Relaxed structures from a DFT study of gaseous Zn(OSiMe3); name: (trimethylsiloxo)zinc

They can include metastable forms and fragments. An ion may have rearranged or come apart. Learned potentials proposed many of the starting structures.

The neutral form of Zn(OSiMe3) (3 C, 9 H, 1 O, 1 Si and 1 Zn atoms, doublet), relaxed in ωB97X-D3(BJ):
15
pbc="F F F"
Zn -3.097 -1.453 -0.226
C 0.058 -0.2 1.748
Si -0.151 -0.222 -0.116
C -0.577 1.513 -0.688
C 1.447 -0.768 -0.917
O -1.332 -1.271 -0.546
H 0.305 -1.205 2.129
H 0.867 0.484 2.052
H -0.866 0.134 2.25
H -1.509 1.871 -0.22
H 0.222 2.227 -0.426
H -0.713 1.546 -1.781
H 1.349 -0.782 -2.014
H 1.72 -1.785 -0.59
H 2.277 -0.091 -0.656

The cation of Zn(OSiMe3) (3 C, 9 H, 1 O, 1 Si and 1 Zn atoms, charge +1, singlet), relaxed in ωB97X-D3(BJ):
15
pbc="F F F"
Zn -0.336 -0.819 1.938
C -0.646 -1.566 3.671
Si 0.21 0.479 -1.139
C -0.495 2.108 -1.569
C 1.193 -0.449 -2.364
O -0.042 -0.104 0.274
H -0.564 -2.662 3.63
H 0.096 -1.179 4.386
H -1.653 -1.297 4.023
H -1.587 2.097 -1.417
H -0.083 2.881 -0.898
H -0.276 2.383 -2.611
H 0.573 -0.638 -3.258
H 1.565 -1.404 -1.969
H 2.044 0.17 -2.697

The anion of Zn(OSiMe3) (3 C, 9 H, 1 O, 1 Si and 1 Zn atoms, charge -1, singlet), relaxed in ωB97X-D3(BJ):
15
pbc="F F F"
Zn -0.862 3.534 -0.675
C 0.841 0.371 1.485
Si 0.033 0.294 -0.227
C -1.673 -0.486 0.046
C 1.032 -0.98 -1.213
O -0.027 1.706 -0.961
H 0.885 -0.622 1.969
H 1.87 0.763 1.408
H 0.275 1.052 2.144
H -2.192 -0.623 -0.917
H -1.604 -1.469 0.545
H -2.299 0.175 0.669
H 2.066 -0.627 -1.362
H 1.071 -1.958 -0.701
H 0.584 -1.131 -2.21
